Relaxed surfaces of Ag2BeGeSe4 (I-4)

Miller indices refer to the conventional cell with roughly a = 6.0 Å, c = 10.6 Å. A slab's termination, or an adsorbate's site, needn't be the most stable one. Unless it was free, the lattice is the bulk crystal's, which may come from another functional.

A (101) slab (6 Ag, 3 Be, 3 Ge and 12 Se atoms), relaxed in r2SCAN with the first 10 atoms held:
24
Lattice="5.9396 0 0 -2.9698 6.0031 0 0 0 29.0277" pbc="T T F"
Ag 0 5.332 11.504
Se -1.434 3.262 12.362
Be 0 1.596 12.794
Se 1.769 5.817 13.43
Ge 2.97 3.862 14.085
Se 1.434 2.074 14.448
Ag 2.97 0.126 15.375
Se -1.769 4.297 16.1
Ag 0 2.393 16.666
Se 4.506 0.324 17.524
Se 1.595 0.1 7.337
Se -1.191 2.596 8.078
Be -0.282 4.557 8.339
Ge 0.03 0.746 8.914
Se 1.548 4.868 9.434
Ag 3.126 2.825 10.079
Se 1.189 1.226 10.979
Be 2.985 4.669 17.927
Se 1.778 2.875 18.624
Ge 3.028 0.947 19.283
Se -1.425 5.063 19.568
Ag -0.237 2.787 20.228
Ag 5.778 0.049 21.032
Se 3.81 1.456 21.475

A (110) slab (12 Ag, 6 Be, 6 Ge and 24 Se atoms), relaxed in r2SCAN with the first 24 atoms held:
48
Lattice="8.3999 0 0 0 10.4341 0 0 0 26.9998" pbc="T T F"
Se 6.537 1.234 11.235
Se 2.337 6.451 11.235
Be 0 0 11.4
Ag 4.2 0 11.4
Ag 0 5.217 11.4
Be 4.2 5.217 11.4
Se 1.863 1.234 11.565
Se 6.063 6.451 11.565
Se 4.035 3.983 13.263
Se 8.235 9.2 13.263
Ge 2.1 2.609 13.5
Ag 6.3 2.609 13.5
Ag 2.1 7.826 13.5
Ge 6.3 7.826 13.5
Se 0.165 3.983 13.737
Se 4.365 9.2 13.737
Se 2.337 1.234 15.435
Se 6.537 6.451 15.435
Ag 0 0 15.6
Be 4.2 0 15.6
Be 0 5.217 15.6
Ag 4.2 5.217 15.6
Se 6.063 1.234 15.765
Se 1.863 6.451 15.765
Se 5.817 1.61 7.207
Se 1.695 6.696 7.291
Ag 7.367 10.277 7.925
Be 0.574 5.303 8.216
Se 3.775 9.493 8.821
Ge 6.24 2.594 9.232
Se 0.085 3.625 9.243
Ge 2.168 7.885 9.302
Se 4.609 4.334 9.38
Ag 2.642 2.804 9.695
Se 0.069 9.003 9.729
Ag 5.794 8.391 9.838
Ag 2.606 3.174 17.162
Se 8.331 3.786 17.271
Ag 5.758 8.021 17.305
Se 3.791 9.551 17.62
Ge 6.232 2.668 17.698
Ge 2.16 7.811 17.768
Se 8.315 8.842 17.756
Se 4.625 4.276 18.178
Be 7.825 0.086 18.784
Ag 1.032 5.06 19.075
Se 6.705 1.479 19.709
Se 2.583 6.827 19.793

A (101) slab (12 Ag, 6 Be, 6 Ge and 24 Se atoms), relaxed in r2SCAN with the first 22 atoms held:
48
Lattice="6.6975 0 0 -1.4301 10.6475 0 0 0 29.8856" pbc="T T F"
Se 3.206 3.701 11.796
Se -0.858 9.025 11.796
Ag 0.715 2.96 12.362
Ag 3.349 8.283 12.362
Se -0.504 5.162 13.22
Se 2.129 10.486 13.22
Be 4.064 4.616 13.652
Be 0 9.94 13.652
Se 0.365 1.159 14.288
Se 2.999 6.482 14.288
Ge 4.779 0.949 14.943
Ge 0.715 6.273 14.943
Se 3.857 3.119 15.306
Se -0.207 8.443 15.306
Ag 1.43 2.606 16.233
Ag 4.064 7.93 16.233
Se 0.572 5.004 16.958
Se 3.206 10.328 16.958
Ag 4.779 4.263 17.524
Ag 0.715 9.586 17.524
Se 0.926 1.142 18.382
Se 3.56 6.465 18.382
Se 1.984 4.224 8.059
Se 4.716 9.173 8.102
Ag 3.202 2.101 8.428
Se 5.507 5.322 8.886
Se 1.466 10.338 8.892
Be 0.159 3.643 9.124
Be 2.955 8.782 9.202
Ge -0.78 10.256 9.774
Ge 3.359 5.062 9.853
Se 6.367 1.821 10.15
Se 2.243 7.122 10.291
Ag 3.874 1.22 11.044
Ag -0.301 6.556 11.032
Be 5.511 0.608 18.84
Be 1.476 5.905 18.892
Se 4.451 2.466 19.444
Se 0.32 7.765 19.437
Ge 2.151 2.304 20.138
Ge 4.744 7.447 20.215
Se 3.709 9.653 20.367
Se 1.336 4.474 20.556
Ag 5.444 4.361 20.941
Ag 1.139 9.611 21.045
Ag 0.086 0.137 21.812
Se 4.543 6.404 22.204
Se 2.237 1.252 22.258

A (102) slab (12 Ag, 6 Be, 6 Ge and 24 Se atoms), relaxed in r2SCAN with the first 16 atoms held:
48
Lattice="5.9396 0 0 0 15.8109 0 0 0 24.5748" pbc="T T F"
Se 1.434 3.356 11.12
Ag 2.97 1.212 11.36
Ge 2.97 5.164 11.36
Se 1.769 7.225 11.379
Be 2.97 9.117 11.36
Ag 2.97 13.07 11.36
Se 1.2 15.054 11.446
Se 1.536 10.833 11.495
Se 4.404 9.03 13.08
Ag 0 2.933 13.32
Ag 0 6.886 13.32
Ge 0 10.838 13.32
Se 4.739 12.899 13.339
Be 0 14.791 13.32
Se 4.17 4.917 13.406
Se 4.506 0.697 13.455
Se 1.399 7.878 6.997
Se 1.808 11.74 7.149
Se 0.892 3.629 7.278
Se 1.498 15.174 7.594
Ag 2.362 5.601 7.908
Ag 2.537 1.846 8.018
Ge 2.415 9.643 7.969
Be 2.688 13.481 8.154
Be 0.116 3.408 9.239
Ag 0.15 7.172 9.237
Ag 0.237 11.189 9.204
Se 4.524 13.321 9.22
Se 4.726 1.519 9.397
Ge 5.922 15.296 9.409
Se 4.456 5.124 9.487
Se 4.176 9.346 9.475
Se 1.469 14.666 15.062
Be 2.965 4.592 15.25
Ge 3.009 0.673 15.346
Se 1.778 2.761 15.288
Se 1.238 10.74 15.331
Se 1.656 6.511 15.376
Ag 3.037 8.816 15.37
Ag 3.26 12.667 15.619
Ge 5.55 6.661 16.438
Ag 5.571 2.424 16.644
Be 5.533 10.567 16.748
Ag 5.459 14.193 16.829
Se 4.343 4.764 17.003
Se 4.04 0.544 17.421
Se 4.738 8.611 17.4
Se 4.486 11.998 17.796

A (103) slab (8 Ag, 4 Be, 4 Ge and 16 Se atoms), relaxed in r2SCAN with the first 12 atoms held:
32
Lattice="5.9396 0 0 -2.9698 10.3245 0 0 0 26.2343" pbc="T T F"
Se 1.769 5.974 11.19
Be 2.97 7.835 11.531
Se 1.536 9.495 11.99
Ag 0 1.392 12.281
Se 4.17 3.323 12.743
Ag 0 5.272 13.032
Se -1.536 7.423 13.203
Ge 0 9.153 13.782
Se 1.769 0.849 14.192
Be 2.97 2.71 14.532
Se 1.536 4.369 14.991
Ag 2.97 6.591 15.283
Se 1.196 7.539 7.087
Se 4.759 0.921 7.899
Ge 2.309 9.008 8.329
Se 4.466 4.232 8.936
Ag 0.094 6.368 9.143
Be -0.27 2.45 9.162
Se -1.819 8.468 9.716
Ag 0.209 10.316 9.835
Se 1.552 2.121 10.22
Ge 2.995 3.985 10.792
Se 1.251 8.605 15.716
Se 4.416 2.275 16.212
Ag 0.223 0.183 16.369
Ge -0.002 4.046 16.813
Be -0.396 8.249 17.113
Se -1.151 6.145 17.206
Ag 2.41 1.523 17.846
Ag 2.836 5.028 18.275
Se -1.463 9.481 18.362
Se 0.967 3.514 18.869
